Relaxed structures: LiScSe2

In LiScSe2, every Li atom was replaced by Na or K. Each began in the structure of LiScSe2, and the atoms and the lattice relaxed within its symmetry.

LiScSe2 (R-3m), relaxed in PBEsol (VASP):
{"group": "R-3m", "cell": {"a": 3.813, "c": 18.949}, "sites": [["Li", "3a", 0, 0, 0], ["Sc", "3b", 0, 0, 0.5], ["Se", "6c", 0, 0, 0.2481]]}

LiScSe2 (R-3m), relaxed in LAK (VASP):
{"group": "R-3m", "cell": {"a": 3.903, "c": 19.454}, "sites": [["Li", "3a", 0, 0, 0], ["Sc", "3b", 0, 0, 0.5], ["Se", "6c", 0, 0, 0.2465]]}

LiScSe2 (R-3m), relaxed in mBEEF (VASP):
{"group": "R-3m", "cell": {"a": 3.864, "c": 19.191}, "sites": [["Li", "3a", 0, 0, 0], ["Sc", "3b", 0, 0, 0.5], ["Se", "6c", 0, 0, 0.2475]]}

LiScSe2 (R-3m), relaxed in AM05 (SIESTA):
{"group": "R-3m", "cell": {"a": 3.832, "c": 19.09}, "sites": [["Li", "3a", 0, 0, 0], ["Sc", "3b", 0, 0, 0.5], ["Se", "6c", 0, 0, 0.2474]]}

NaScSe2 (R-3m), relaxed in r2SCAN (VASP):
{"group": "R-3m", "cell": {"a": 3.93, "c": 20.611}, "sites": [["Na", "3a", 0, 0, 0], ["Sc", "3b", 0, 0, 0.5], ["Se", "6c", 0, 0, 0.2401]]}

NaScSe2 (R-3m), relaxed in LAK (VASP):
{"group": "R-3m", "cell": {"a": 3.968, "c": 20.643}, "sites": [["Na", "3a", 0, 0, 0], ["Sc", "3b", 0, 0, 0.5], ["Se", "6c", 0, 0, 0.2405]]}

NaScSe2 (R-3m), relaxed in mBEEF (VASP):
{"group": "R-3m", "cell": {"a": 3.936, "c": 20.66}, "sites": [["Na", "3a", 0, 0, 0], ["Sc", "3b", 0, 0, 0.5], ["Se", "6c", 0, 0, 0.2402]]}

NaScSe2 (R-3m), relaxed in AM05 (SIESTA):
{"group": "R-3m", "cell": {"a": 3.9, "c": 20.824}, "sites": [["Na", "3a", 0, 0, 0], ["Sc", "3b", 0, 0, 0.5], ["Se", "6c", 0, 0, 0.2391]]}

KScSe2 (R-3m), relaxed in r2SCAN (VASP):
{"group": "R-3m", "cell": {"a": 4.0, "c": 22.677}, "sites": [["K", "3a", 0, 0, 0], ["Sc", "3b", 0, 0, 0.5], ["Se", "6c", 0, 0, 0.2321]]}

KScSe2 (R-3m), relaxed in PBEsol (VASP):
{"group": "R-3m", "cell": {"a": 3.95, "c": 22.523}, "sites": [["K", "3a", 0, 0, 0], ["Sc", "3b", 0, 0, 0.5], ["Se", "6c", 0, 0, 0.2322]]}

KScSe2 (R-3m), relaxed in LAK (VASP):
{"group": "R-3m", "cell": {"a": 4.04, "c": 22.676}, "sites": [["K", "3a", 0, 0, 0], ["Sc", "3b", 0, 0, 0.5], ["Se", "6c", 0, 0, 0.2325]]}

KScSe2 (R-3m), relaxed in mBEEF (VASP):
{"group": "R-3m", "cell": {"a": 4.025, "c": 22.787}, "sites": [["K", "3a", 0, 0, 0], ["Sc", "3b", 0, 0, 0.5], ["Se", "6c", 0, 0, 0.2316]]}

KScSe2 (R-3m), relaxed in AM05 (SIESTA):
{"group": "R-3m", "cell": {"a": 3.967, "c": 22.68}, "sites": [["K", "3a", 0, 0, 0], ["Sc", "3b", 0, 0, 0.5], ["Se", "6c", 0, 0, 0.2319]]}
